Relaxed point defects in YSiBeN3 (Cc)

Each is one defect in a periodic cell, named by the atoms that it adds and removes. Nearby atoms may have rearranged, and its site needn't be the most stable one. Unless it was free, the lattice is the bulk crystal's, which may come from another functional.

Be in place of one N atom (Be13N35Si12Y12, charge +5), loosely relaxed in r2SCAN:
72
Lattice="-0.0027 0 -9.5867 5.4558 7.8363 -4.7677 5.4558 -7.8363 -4.7677" pbc="T T T"
Be 9.249 -1.191 -16.488
N 7.771 -3.247 -14.955
N 8.853 -0.683 -14.987
N 7.831 1.868 -14.879
N 5.872 -1.172 -14.451
N 5.857 3.761 -14.503
Si 7.568 -1.648 -14.292
Si 7.569 3.483 -14.207
Be 8.701 0.695 -14.145
N 7.818 -1.846 -12.562
N 8.834 0.742 -12.528
N 7.721 3.299 -12.49
N 5.862 -3.848 -12.094
Y 5.479 -1.208 -12.099
N 5.874 1.224 -12.071
Y 5.364 3.816 -12.067
N 5.46 6.364 -12.045
Y 5.273 -6.126 -11.908
Si 7.576 -3.444 -11.911
Be 3.159 -3.252 -11.753
Be 8.735 -0.714 -11.806
Si 7.577 1.692 -11.834
Be 2.879 1.909 -11.771
N 7.854 -3.317 -10.186
N 8.957 -0.71 -10.17
N 3.249 -3.264 -10.12
N 2.017 -0.69 -10.129
N 7.9 1.814 -10.117
N 3.037 1.854 -10.147
Be 9.272 0.877 -9.918
Y 5.332 1.302 -9.776
N 5.878 -6.065 -9.732
Y 5.485 -3.712 -9.69
N 5.905 3.759 -9.654
Si 7.76 -1.734 -9.567
N 6.101 -1.049 -9.549
Si 1.754 0.907 -9.483
Si 7.624 3.393 -9.483
Y 5.361 6.201 -9.51
Be 2.884 -1.846 -9.363
Be 3.001 3.304 -9.415
Be 6.906 -0.339 -8.217
N 7.905 -1.692 -7.781
N 3.234 3.272 -7.797
N 2.909 -1.829 -7.739
N 1.847 0.781 -7.713
N 8.003 3.201 -7.743
Y 5.389 -6.086 -7.436
N 6.187 0.904 -7.441
N 5.811 -3.67 -7.304
Y 5.357 3.9 -7.285
N 5.873 6.101 -7.289
Si 7.529 -3.339 -7.091
Si 1.686 -0.845 -7.052
Be 2.89 -3.278 -6.957
Y 5.007 -1.467 -7.002
Be 2.897 1.878 -6.984
Si 7.47 1.845 -6.914
N 3.256 -3.262 -5.364
N 3.287 1.767 -5.386
N 1.964 -0.731 -5.323
N 5.485 -6.354 -4.925
Y 5.43 6.152 -4.937
Y 5.412 -3.9 -4.834
Y 5.433 1.227 -4.796
Si 1.95 0.911 -4.695
Be 3.084 3.249 -4.625
Be 2.945 -1.868 -4.54
N 2.016 0.723 -2.954
N 3.158 3.34 -2.99
N 3.275 -1.806 -2.939
Si 1.957 -0.897 -2.288

Be in place of one N atom (Be13N35Si12Y12, charge -1, atomic moments summing to 1.3 μB), loosely relaxed in r2SCAN:
72
Lattice="-0.0027 0 -9.5867 5.4558 7.8363 -4.7677 5.4558 -7.8363 -4.7677" pbc="T T T"
Be 8.58 -0.69 -16.541
N 7.752 -3.321 -14.911
N 8.736 -0.711 -14.921
N 7.592 1.873 -14.902
N 5.88 -6.277 -14.532
N 5.855 -1.257 -14.518
N 5.779 3.987 -14.497
Si 7.448 3.471 -14.253
Si 7.546 -1.707 -14.247
Be 8.784 0.847 -14.195
N 7.732 -1.872 -12.512
N 8.734 0.738 -12.489
N 7.659 3.331 -12.513
Y 5.355 -6.258 -12.267
N 5.814 -3.881 -12.13
Y 5.425 -1.234 -12.106
N 5.837 1.179 -12.106
Y 5.384 3.971 -12.073
N 5.863 6.303 -12.119
Si 7.497 -3.469 -11.851
Si 7.502 1.711 -11.861
Be 3.043 -3.322 -11.776
Be 3.073 1.885 -11.76
Be 8.571 -0.69 -11.749
N 3.166 -3.317 -10.155
N 7.708 -3.343 -10.117
N 2.164 -0.719 -10.122
N 8.752 -0.738 -10.118
N 3.283 1.86 -10.136
N 7.671 1.86 -10.116
Be 5.508 -6.424 -9.756
Y 5.333 -3.803 -9.669
N 5.87 -1.21 -9.729
Y 5.419 1.209 -9.693
N 5.816 3.935 -9.706
Y 5.398 6.408 -9.707
Si 7.536 -1.737 -9.459
Si 2.029 0.897 -9.482
Si 7.487 3.458 -9.455
Be 3.003 -1.903 -9.364
Be 8.522 0.689 -9.356
Be 3.084 3.302 -9.374
N 3.275 -1.873 -7.76
N 7.732 -1.875 -7.727
N 2.166 0.718 -7.744
N 8.712 0.738 -7.74
N 3.221 3.318 -7.744
N 7.678 3.319 -7.719
N 5.832 -3.895 -7.297
Y 5.43 -1.218 -7.31
N 5.834 1.164 -7.336
Y 5.389 3.971 -7.303
N 5.855 6.314 -7.303
Y 5.385 -6.355 -7.229
Si 7.518 -3.468 -7.057
Si 2.022 -0.895 -7.086
Be 3.05 -3.314 -6.989
Si 7.485 1.713 -7.048
Be 3.032 1.887 -6.96
N 3.238 -3.371 -5.361
N 2.269 -0.775 -5.353
N 3.3 1.837 -5.348
Y 5.429 -3.86 -4.934
Y 5.436 1.173 -4.882
Y 5.408 6.339 -4.895
Si 2.072 0.827 -4.666
Be 3.065 -1.945 -4.572
Be 3.055 3.274 -4.587
N 3.23 3.315 -2.958
N 3.272 -1.893 -2.949
N 2.254 0.684 -2.915
Si 2.025 -0.914 -2.28

Be in place of one N atom (Be13N35Si12Y12, charge -3), relaxed in r2SCAN:
72
Lattice="-0.0027 0 -9.5867 5.4558 7.8363 -4.7677 5.4558 -7.8363 -4.7677" pbc="T T T"
Be 8.548 -0.681 -16.531
N 7.734 -3.333 -14.899
N 8.684 -0.729 -14.922
N 7.587 1.872 -14.897
N 5.883 -6.338 -14.538
N 5.829 -1.269 -14.506
N 5.793 4.023 -14.506
Si 7.44 3.469 -14.252
Si 7.511 -1.722 -14.237
Be 8.829 0.834 -14.193
N 7.724 -1.872 -12.501
N 8.703 0.733 -12.478
N 7.646 3.332 -12.507
Y 5.375 -6.293 -12.236
N 5.819 -3.88 -12.163
Y 5.411 -1.258 -12.098
N 5.819 1.182 -12.111
Y 5.383 4.008 -12.071
N 5.871 6.357 -12.144
Si 7.477 1.71 -11.859
Si 7.487 -3.473 -11.849
Be 3.044 -3.334 -11.769
Be 3.093 1.893 -11.766
Be 8.548 -0.684 -11.737
N 3.176 -3.336 -10.152
N 7.705 -3.337 -10.115
N 2.218 -0.722 -10.131
N 8.746 -0.74 -10.108
N 3.281 1.876 -10.139
N 7.666 1.857 -10.111
Be 5.506 -6.447 -9.745
Y 5.357 -3.861 -9.662
N 5.871 -1.198 -9.725
Y 5.413 1.202 -9.696
N 5.813 3.931 -9.714
Y 5.38 6.515 -9.73
Si 7.525 -1.737 -9.453
Si 2.045 0.89 -9.488
Si 7.472 3.455 -9.453
Be 3.018 -1.921 -9.366
Be 3.087 3.307 -9.367
Be 8.518 0.69 -9.349
N 3.26 -1.886 -7.76
N 2.229 0.725 -7.758
N 7.729 -1.875 -7.721
N 8.695 0.743 -7.733
N 3.233 3.334 -7.738
N 7.669 3.32 -7.716
Y 5.404 -6.432 -7.294
N 5.824 -3.871 -7.284
Y 5.417 -1.246 -7.302
N 5.827 1.161 -7.339
Y 5.395 4.018 -7.318
N 5.864 6.363 -7.291
Si 2.036 -0.872 -7.078
Si 7.503 -3.467 -7.047
Be 3.045 -3.322 -6.985
Si 7.465 1.716 -7.039
Be 3.058 1.899 -6.952
N 3.231 -3.382 -5.358
N 2.33 -0.757 -5.361
N 3.317 1.848 -5.344
Y 5.43 -3.928 -4.951
Y 5.422 1.144 -4.886
Y 5.431 6.376 -4.906
Si 2.034 0.86 -4.681
Be 3.078 -1.946 -4.581
Be 3.033 3.267 -4.58
N 3.264 -1.915 -2.952
N 2.32 0.682 -2.928
N 3.231 3.334 -2.95
Si 2.046 -0.9 -2.29

Be in place of one N atom (Be13N35Si12Y12, charge +2, atomic moments summing to 0.7 μB), loosely relaxed in r2SCAN:
72
Lattice="-0.0027 0 -9.5867 5.4558 7.8363 -4.7677 5.4558 -7.8363 -4.7677" pbc="T T T"
Be 8.428 -0.638 -16.498
N 7.703 -3.304 -14.909
N 8.728 -0.686 -14.912
N 7.609 1.816 -14.775
N 5.836 -1.194 -14.479
N 5.809 3.892 -14.449
Si 7.502 -1.705 -14.236
Si 7.482 3.443 -14.179
Be 8.564 0.697 -14.068
N 7.709 -1.862 -12.503
N 8.809 0.732 -12.443
N 7.713 3.318 -12.444
N 5.853 -4.001 -12.105
Y 5.429 -1.216 -12.058
N 5.811 6.312 -12.094
Y 5.43 -6.354 -12.024
N 5.889 1.222 -11.997
Y 5.392 3.942 -12.044
Si 7.523 -3.47 -11.843
Be 3.115 -3.39 -11.762
Si 7.564 1.709 -11.79
Be 3 1.894 -11.772
Be 8.648 -0.747 -11.744
N 2.168 -0.774 -10.154
N 3.216 -3.393 -10.132
N 7.714 -3.278 -10.109
N 8.873 -0.754 -10.106
N 3.142 1.852 -10.146
N 7.91 1.852 -10.036
Be 9.432 0.757 -9.915
N 5.828 -6.343 -9.729
Y 5.428 -3.873 -9.694
N 5.883 -1.143 -9.701
Y 5.359 1.237 -9.692
N 5.852 3.86 -9.682
Y 5.389 6.356 -9.681
Si 7.558 -1.651 -9.455
Si 1.923 0.821 -9.521
Si 7.521 3.507 -9.479
Be 3.038 -1.93 -9.378
Be 3.019 3.3 -9.376
Be 8.443 1.706 -8.491
N 3.245 -1.855 -7.759
N 2.094 0.729 -7.77
N 3.247 3.338 -7.762
N 7.708 -1.819 -7.715
N 7.817 3.117 -7.732
Y 5.481 -6.282 -7.436
N 5.86 6.229 -7.351
N 5.837 -3.928 -7.31
Y 5.38 -1.197 -7.26
Y 5.383 3.874 -7.279
N 5.614 1.255 -7.207
Si 7.514 -3.441 -7.059
Si 1.978 -0.902 -7.094
Be 3.082 -3.29 -6.977
Be 3.066 1.883 -7.005
Si 7.274 1.556 -6.84
N 2.171 -0.731 -5.353
N 3.203 1.892 -5.372
N 3.251 -3.305 -5.347
N 5.655 -6.548 -5.029
Y 5.395 -3.925 -4.897
Y 5.46 6.226 -4.903
Y 5.278 1.247 -4.754
Si 2.008 0.878 -4.713
Be 3.064 -1.884 -4.569
Be 3.041 3.326 -4.589
N 2.204 0.676 -2.972
N 3.226 3.329 -2.958
N 3.272 -1.937 -2.946
Si 2.01 -0.954 -2.312

Be in place of one N atom (Be13N35Si12Y12, charge +4, atomic moments summing to 0.5 μB), loosely relaxed in r2SCAN:
72
Lattice="-0.0027 0 -9.5867 5.4558 7.8363 -4.7677 5.4558 -7.8363 -4.7677" pbc="T T T"
Be 9.299 -1.212 -16.582
N 8.752 -0.681 -15.072
N 7.795 -3.337 -14.924
N 7.903 1.919 -14.944
N 6.066 -1.123 -14.743
N 5.842 3.764 -14.518
Si 7.566 3.487 -14.26
Si 7.616 -1.763 -14.245
Be 8.706 0.739 -14.179
N 8.822 0.725 -12.555
N 7.815 -1.847 -12.545
N 7.752 3.32 -12.535
N 5.879 -3.838 -12.127
Y 5.466 -1.194 -12.112
N 5.904 1.204 -12.1
Y 5.375 3.766 -12.076
N 5.463 6.361 -12.089
Y 5.266 -6.142 -11.979
Si 7.59 -3.439 -11.852
Si 7.59 1.717 -11.879
Be 3.09 -3.202 -11.799
Be 8.672 -0.687 -11.759
Be 2.918 1.869 -11.75
N 3.207 -3.226 -10.17
N 7.872 1.884 -10.153
N 7.826 -3.247 -10.118
N 1.925 -0.702 -10.144
N 8.83 -0.657 -10.106
N 3.116 1.783 -10.12
N 5.823 -6.12 -9.75
Y 5.435 -3.755 -9.769
Be 9.193 0.914 -9.83
N 5.875 -1.231 -9.734
Y 5.514 1.181 -9.716
N 5.874 3.822 -9.711
Si 7.579 -1.622 -9.451
Si 1.762 0.901 -9.493
Si 7.589 3.469 -9.516
Y 5.333 6.221 -9.544
Be 2.836 -1.834 -9.402
Be 3.055 3.236 -9.375
N 2.932 -1.799 -7.776
N 7.866 3.328 -7.779
N 7.82 -1.74 -7.679
N 1.856 0.783 -7.726
N 3.262 3.284 -7.747
Y 5.367 -6.09 -7.436
Y 5.133 -1.399 -7.393
N 5.817 -3.719 -7.337
N 6.277 0.834 -7.306
Y 5.441 3.865 -7.314
N 5.844 6.102 -7.329
Si 7.53 -3.41 -7.072
Si 1.697 -0.84 -7.079
Si 7.682 1.791 -7.061
Be 2.929 -3.246 -6.994
Be 2.897 1.882 -6.974
Be 7.309 -0.503 -6.506
N 3.241 -3.226 -5.393
N 3.253 1.783 -5.372
N 1.926 -0.725 -5.342
Y 5.325 6.134 -4.984
N 5.491 -6.307 -4.937
Y 5.389 -3.858 -4.906
Y 5.457 1.268 -4.917
Si 1.915 0.918 -4.704
Be 2.938 -1.83 -4.589
Be 3.062 3.278 -4.612
N 3.268 -1.747 -2.978
N 1.987 0.736 -2.954
N 3.179 3.303 -2.972
Si 1.921 -0.883 -2.304

Be in place of one N atom (Be13N35Si12Y12, charge -2, atomic moments summing to 0.7 μB), loosely relaxed in r2SCAN:
72
Lattice="-0.0027 0 -9.5867 5.4558 7.8363 -4.7677 5.4558 -7.8363 -4.7677" pbc="T T T"
Be 8.557 -0.683 -16.535
N 7.722 -3.338 -14.904
N 8.7 -0.735 -14.924
N 7.595 1.876 -14.904
N 5.867 -6.331 -14.527
N 5.836 -1.255 -14.506
N 5.795 4.023 -14.502
Si 7.447 3.471 -14.255
Si 7.518 -1.724 -14.243
Be 8.82 0.828 -14.201
N 7.726 -1.873 -12.508
N 8.724 0.735 -12.485
N 7.649 3.333 -12.511
Y 5.379 -6.297 -12.21
N 5.815 -3.878 -12.136
Y 5.414 -1.247 -12.111
N 5.832 1.17 -12.104
Y 5.381 4.003 -12.083
N 5.863 6.345 -12.12
Si 7.492 1.709 -11.864
Si 7.493 -3.471 -11.847
Be 3.042 -3.329 -11.775
Be 3.088 1.888 -11.763
Be 8.556 -0.685 -11.744
N 3.172 -3.324 -10.157
N 7.709 -3.336 -10.115
N 2.19 -0.72 -10.131
N 8.748 -0.736 -10.114
N 3.277 1.867 -10.135
N 7.668 1.857 -10.116
Be 5.51 -6.43 -9.743
Y 5.347 -3.819 -9.666
N 5.865 -1.219 -9.725
Y 5.416 1.191 -9.687
N 5.807 3.933 -9.721
Y 5.383 6.486 -9.713
Si 7.531 -1.734 -9.456
Si 2.033 0.892 -9.484
Si 7.469 3.456 -9.46
Be 3.003 -1.912 -9.368
Be 8.525 0.693 -9.353
Be 3.085 3.305 -9.371
N 3.26 -1.882 -7.763
N 7.734 -1.871 -7.725
N 2.205 0.724 -7.749
N 8.712 0.744 -7.736
N 3.228 3.328 -7.742
N 7.666 3.323 -7.723
Y 5.412 -6.395 -7.308
N 5.82 -3.864 -7.289
Y 5.42 -1.24 -7.295
N 5.84 1.147 -7.332
Y 5.391 3.999 -7.306
N 5.858 6.337 -7.298
Si 7.507 -3.464 -7.054
Si 2.033 -0.88 -7.075
Be 3.049 -3.32 -6.986
Si 7.479 1.717 -7.046
Be 3.062 1.893 -6.956
N 3.232 -3.38 -5.358
N 2.316 -0.759 -5.357
N 3.325 1.842 -5.347
Y 5.417 -3.93 -4.937
Y 5.438 1.151 -4.881
Y 5.415 6.383 -4.899
Si 2.054 0.854 -4.676
Be 3.079 -1.944 -4.579
Be 3.033 3.267 -4.584
N 3.266 -1.906 -2.951
N 3.227 3.325 -2.952
N 2.295 0.683 -2.926
Si 2.036 -0.905 -2.29

Be in place of one Y atom (Be13N36Si12Y11, charge -1), loosely relaxed in r2SCAN:
72
Lattice="-0.0027 0 -9.5867 5.4558 7.8363 -4.7677 5.4558 -7.8363 -4.7677" pbc="T T T"
N 9.136 0.812 -17.343
Be 8.845 -0.695 -16.596
N 8.828 -0.708 -14.954
N 7.777 -3.323 -14.918
N 7.873 1.888 -14.932
N 5.716 -6.217 -14.49
N 5.928 -1.187 -14.527
N 5.835 3.751 -14.517
Si 7.6 -1.687 -14.284
Si 7.56 3.451 -14.255
Be 8.795 0.748 -14.183
Be 5.323 -6.64 -12.895
N 7.883 -1.834 -12.563
N 8.822 0.755 -12.528
N 7.786 3.354 -12.519
N 5.85 -3.59 -12.135
Y 5.472 -1.216 -12.114
N 5.924 1.242 -12.134
Y 5.387 3.763 -12.084
N 5.765 6.039 -12.099
Si 7.561 -3.39 -11.881
Si 7.596 1.733 -11.869
Be 3.073 -3.23 -11.779
Be 8.691 -0.675 -11.766
Be 2.949 1.836 -11.724
N 7.794 -3.325 -10.137
N 3.202 -3.243 -10.134
N 1.981 -0.73 -10.093
N 8.822 -0.729 -10.132
N 3.204 1.764 -10.086
N 7.823 1.869 -10.131
Y 5.4 -4.012 -9.9
N 5.932 -1.16 -9.737
Y 5.5 1.193 -9.706
N 5.833 3.774 -9.691
Y 5.328 6.163 -9.645
N 5.777 -6.183 -9.53
Si 7.581 -1.71 -9.472
Si 1.847 0.893 -9.462
Si 7.554 3.453 -9.461
Be 8.775 0.734 -9.399
Be 3.026 3.243 -9.371
Be 2.955 -1.836 -9.329
N 7.839 -1.837 -7.746
N 3.183 -1.687 -7.712
N 1.642 0.752 -7.703
N 3.155 3.245 -7.746
N 7.832 3.348 -7.74
N 6.109 1.179 -7.365
Y 5.355 -6.108 -7.305
N 5.819 -3.745 -7.294
Y 5.469 -1.299 -7.343
Y 5.426 3.736 -7.308
N 5.855 6.071 -7.299
Si 7.534 -3.428 -7.069
Si 1.777 -0.889 -7.059
Si 7.794 1.731 -7.083
Be 3.034 -3.194 -6.988
Be 2.695 1.878 -6.94
N 3.198 -3.252 -5.359
N 3.188 1.75 -5.363
N 1.943 -0.73 -5.303
Y 5.512 1.199 -4.995
Y 5.352 6.099 -4.913
Y 5.373 -3.851 -4.782
Be 2.94 -1.842 -4.561
Si 1.857 0.893 -4.636
Be 3.026 3.22 -4.597
N 3.172 3.253 -2.955
N 3.259 -1.773 -2.946
N 2.029 0.695 -2.881
Si 1.918 -0.926 -2.262

Be in place of one Si atom (Be13N36Si11Y12, charge -2), loosely relaxed in r2SCAN:
72
Lattice="-0.0027 0 -9.5867 5.4558 7.8363 -4.7677 5.4558 -7.8363 -4.7677" pbc="T T T"
Be 8.517 -0.693 -16.535
N 7.65 -3.364 -14.899
N 8.702 -0.753 -14.904
N 7.646 1.875 -14.904
N 5.831 -1.179 -14.518
N 5.84 4.055 -14.526
Si 7.474 -1.752 -14.25
Si 7.481 3.489 -14.258
Be 8.516 0.695 -14.144
N 7.658 -1.881 -12.507
N 8.713 0.738 -12.521
N 7.655 3.341 -12.518
Y 5.451 -6.431 -12.207
N 5.84 -4.036 -12.124
Y 5.402 -1.213 -12.081
N 5.844 1.168 -12.14
Y 5.395 4.039 -12.094
N 5.846 6.415 -12.103
Si 7.485 -3.493 -11.852
Be 3.076 -3.329 -11.778
Si 7.485 1.731 -11.848
Be 8.528 -0.7 -11.736
Be 3.088 1.901 -11.732
N 3.279 -3.384 -10.15
N 7.661 -3.334 -10.108
N 2.24 -0.752 -10.149
N 8.741 -0.743 -10.124
N 3.332 1.857 -10.145
N 7.63 1.901 -10.12
N 5.835 -6.438 -9.725
Y 5.421 -4.084 -9.708
N 5.842 -1.19 -9.719
Y 5.434 1.21 -9.698
N 5.842 4.094 -9.716
Y 5.421 6.485 -9.703
Si 7.507 -1.706 -9.456
Si 7.475 3.5 -9.468
Be 3.064 -1.93 -9.395
Be 2.474 0.697 -9.396
Be 8.878 0.859 -9.421
Be 3.044 3.24 -9.375
N 3.261 -1.888 -7.76
N 2.22 0.727 -7.756
N 7.666 -1.887 -7.708
N 8.726 0.728 -7.694
N 7.657 3.335 -7.721
N 3.265 3.36 -7.741
N 5.836 -4.047 -7.339
Y 5.405 -1.209 -7.314
N 5.832 1.173 -7.312
Y 5.401 4.074 -7.307
N 5.848 6.462 -7.326
Y 5.415 -6.477 -7.231
Si 7.48 -3.503 -7.055
Si 2.052 -0.853 -7.102
Si 7.494 1.712 -7.072
Be 3.055 -3.313 -6.988
Be 3.058 1.904 -6.998
N 3.241 -3.338 -5.367
N 2.24 -0.723 -5.35
N 3.255 1.892 -5.356
N 5.15 -6.345 -4.941
Y 5.354 -4.074 -4.935
Y 5.396 1.199 -4.909
Y 5.468 6.545 -4.883
Si 2.039 0.886 -4.691
Be 3.069 -1.912 -4.589
Be 3.073 3.324 -4.581
N 3.265 -1.893 -2.968
N 2.243 0.732 -2.956
N 3.26 3.352 -2.955
Si 2.069 -0.867 -2.27

Si in place of one N atom (Be12N35Si13Y12, charge +1, atomic moments summing to 1.2 μB), loosely relaxed in r2SCAN:
72
Lattice="-0.0027 0 -9.5867 5.4558 7.8363 -4.7677 5.4558 -7.8363 -4.7677" pbc="T T T"
Be 8.632 -0.708 -16.553
N 7.776 -3.316 -14.927
N 8.787 -0.726 -14.925
N 7.66 1.855 -14.912
N 5.906 -6.133 -14.527
N 5.894 -1.235 -14.526
N 5.755 3.825 -14.496
Si 7.581 -1.716 -14.25
Si 7.462 3.452 -14.253
Be 8.573 0.714 -14.149
N 7.758 -1.865 -12.522
N 8.755 0.728 -12.512
N 7.718 3.333 -12.527
Y 5.289 -6.086 -12.429
N 5.772 -3.782 -12.118
Y 5.444 -1.173 -12.125
N 5.862 1.214 -12.124
Y 5.372 3.851 -12.067
N 5.859 6.162 -12.103
Si 7.529 1.725 -11.872
Si 7.481 -3.449 -11.85
Be 3.039 -3.284 -11.79
Be 8.633 -0.717 -11.759
Be 3.006 1.875 -11.743
N 3.107 -3.272 -10.165
N 7.701 -3.335 -10.117
N 2.039 -0.711 -10.109
N 8.794 -0.744 -10.127
N 3.275 1.821 -10.128
N 7.737 1.85 -10.14
Si 5.409 -6.353 -9.78
N 5.891 -1.199 -9.726
Y 5.432 1.237 -9.708
N 5.817 3.83 -9.695
Y 5.399 6.219 -9.698
Y 5.282 -3.553 -9.635
Si 7.566 -1.724 -9.463
Si 1.996 0.901 -9.468
Si 7.517 3.434 -9.46
Be 2.919 -1.867 -9.355
Be 8.532 0.666 -9.365
Be 3.043 3.276 -9.374
N 3.282 -1.821 -7.766
N 7.75 -1.868 -7.732
N 2.028 0.715 -7.723
N 8.733 0.721 -7.747
N 3.161 3.287 -7.742
N 7.748 3.31 -7.732
N 5.815 -3.865 -7.298
Y 5.451 -1.125 -7.3
N 5.847 1.221 -7.325
Y 5.371 3.857 -7.314
N 5.833 6.188 -7.306
Y 5.329 -6.232 -7.064
Si 7.52 -3.461 -7.071
Si 1.961 -0.919 -7.095
Si 7.522 1.714 -7.061
Be 3.052 -3.278 -6.999
Be 2.926 1.871 -6.961
N 3.222 -3.345 -5.368
N 2.184 -0.815 -5.345
N 3.213 1.807 -5.342
Y 5.421 -3.682 -4.937
Y 5.42 1.267 -4.9
Y 5.37 6.182 -4.883
Be 3.021 -1.947 -4.551
Si 2.104 0.734 -4.628
Be 2.996 3.263 -4.582
N 3.196 3.281 -2.964
N 3.265 -1.83 -2.939
N 2.112 0.694 -2.894
Si 1.948 -0.938 -2.266

Si in place of one N atom (Be12N35Si13Y12, charge +3), loosely relaxed in r2SCAN:
72
Lattice="-0.0027 0 -9.5867 5.4558 7.8363 -4.7677 5.4558 -7.8363 -4.7677" pbc="T T T"
Be 8.565 -0.738 -16.56
N 7.621 -3.274 -14.924
N 8.93 -0.729 -14.919
N 7.537 1.795 -14.834
N 5.842 -6.568 -14.504
N 5.826 3.957 -14.528
N 6.158 -0.707 -14.392
Si 9.091 0.988 -14.388
Si 7.602 -1.691 -14.234
Si 7.491 3.506 -14.248
Be 7.007 0.518 -13.519
N 8.627 0.69 -12.64
N 7.664 -1.897 -12.501
N 7.766 3.388 -12.52
N 6.005 1.225 -12.272
Y 5.465 -6.536 -12.073
N 5.862 -4.181 -12.088
Y 5.448 4.062 -12.13
N 5.966 6.403 -12.135
Y 5.399 -1.167 -12.039
Si 7.473 -3.509 -11.842
Be 3.139 -3.355 -11.791
Si 7.583 1.843 -11.804
Be 3.075 1.957 -11.805
Be 8.537 -0.756 -11.736
N 3.262 -3.378 -10.167
N 2.329 -0.744 -10.169
N 3.243 1.938 -10.185
N 7.565 -3.267 -10.107
N 8.759 -0.732 -10.126
N 7.776 1.887 -10.111
N 5.928 3.983 -9.753
Y 5.642 6.308 -9.751
Y 5.355 -4.036 -9.66
N 5.848 -1.019 -9.697
Y 5.407 1.326 -9.687
Si 7.468 -1.665 -9.455
Si 2.102 0.847 -9.513
Be 3.177 -1.918 -9.396
Be 3.056 3.364 -9.392
Si 7.592 3.493 -9.443
Be 8.578 0.69 -9.331
N 3.418 -1.887 -7.779
N 2.304 0.709 -7.794
N 3.279 3.404 -7.781
N 7.627 -1.872 -7.705
N 8.676 0.722 -7.681
N 7.707 3.325 -7.704
Y 5.505 -6.574 -7.276
N 5.93 -4.271 -7.333
Y 5.458 -1.011 -7.257
N 5.748 1.349 -7.327
Y 5.429 4.049 -7.344
N 5.913 6.452 -7.348
Si 7.496 -3.507 -7.086
Si 2.181 -0.896 -7.138
Si 7.434 1.736 -7.068
Be 3.004 1.97 -7.06
Be 3.214 -3.304 -6.986
N 2.458 -0.758 -5.404
N 2.993 2.007 -5.436
N 3.394 -3.382 -5.347
Y 5.084 1.545 -4.971
Y 5.467 -4.226 -4.902
Y 5.476 6.462 -4.932
Si 2.02 0.791 -4.71
Be 3.208 -1.951 -4.593
Be 2.916 3.394 -4.582
N 3.342 -1.921 -2.975
N 2.36 0.701 -2.981
N 3.319 3.388 -2.995
Si 2.136 -0.906 -2.308

Si in place of one N atom (Be12N35Si13Y12, charge +7), loosely relaxed in r2SCAN:
72
Lattice="-0.0027 0 -9.5867 5.4558 7.8363 -4.7677 5.4558 -7.8363 -4.7677" pbc="T T T"
Be 9.244 -1.226 -16.466
N 8.839 -0.655 -14.982
N 7.721 -3.25 -14.917
N 7.644 1.85 -14.823
N 5.882 -1.126 -14.467
N 5.818 3.906 -14.446
Si 7.561 -1.64 -14.286
Y 5.343 1.21 -14.218
Si 7.506 3.515 -14.176
Be 8.628 0.702 -14.11
N 7.817 -1.859 -12.536
N 8.782 0.769 -12.45
N 7.673 3.34 -12.447
N 5.871 -3.896 -12.104
Y 5.449 -1.242 -12.068
Y 5.348 3.97 -12.086
N 5.81 1.248 -11.961
N 5.521 6.426 -12.03
Y 5.301 -6.259 -11.924
Si 7.575 -3.481 -11.925
Be 8.645 -0.696 -11.782
Si 7.496 1.737 -11.847
Be 2.85 1.848 -11.807
Be 3.138 -3.273 -11.716
N 7.9 -3.403 -10.203
N 2.837 1.923 -10.181
N 3.253 -3.307 -10.084
N 2.047 -0.711 -10.095
N 7.799 1.774 -10.054
Be 9.388 0.962 -9.972
N 8.728 -0.581 -9.936
Y 4.938 1.569 -9.779
N 5.865 -6.17 -9.737
Y 5.459 -3.859 -9.732
N 6.192 -1.072 -9.678
N 5.831 3.772 -9.6
Si 1.708 0.873 -9.468
Y 5.37 6.292 -9.495
Si 7.77 -1.955 -9.401
Be 2.871 3.338 -9.375
Si 7.532 3.435 -9.407
Be 2.943 -1.865 -9.315
Si 7.273 0.275 -9.277
N 6.528 0.783 -7.776
N 3.266 3.242 -7.807
N 8.043 -1.959 -7.731
N 3.106 -1.788 -7.697
N 1.887 0.77 -7.722
N 7.93 3.229 -7.688
Y 5.44 -6.139 -7.456
N 5.862 -3.768 -7.342
Y 5.408 -1.36 -7.214
Y 5.325 4.01 -7.197
N 5.774 6.219 -7.22
Si 7.582 -3.495 -7.047
Si 1.813 -0.861 -7.038
Be 2.907 1.865 -6.982
Be 3 -3.258 -6.938
Si 7.485 1.835 -6.89
N 3.291 1.734 -5.402
N 3.215 -3.347 -5.322
N 2.004 -0.77 -5.312
N 5.451 -6.435 -4.922
Y 5.385 -3.855 -4.86
Y 5.405 6.269 -4.877
Si 1.977 0.856 -4.705
Be 3.128 3.183 -4.612
Be 2.977 -1.897 -4.544
N 2.038 0.671 -2.968
N 3.226 3.213 -2.975
N 3.24 -1.847 -2.917
Si 1.946 -0.917 -2.259
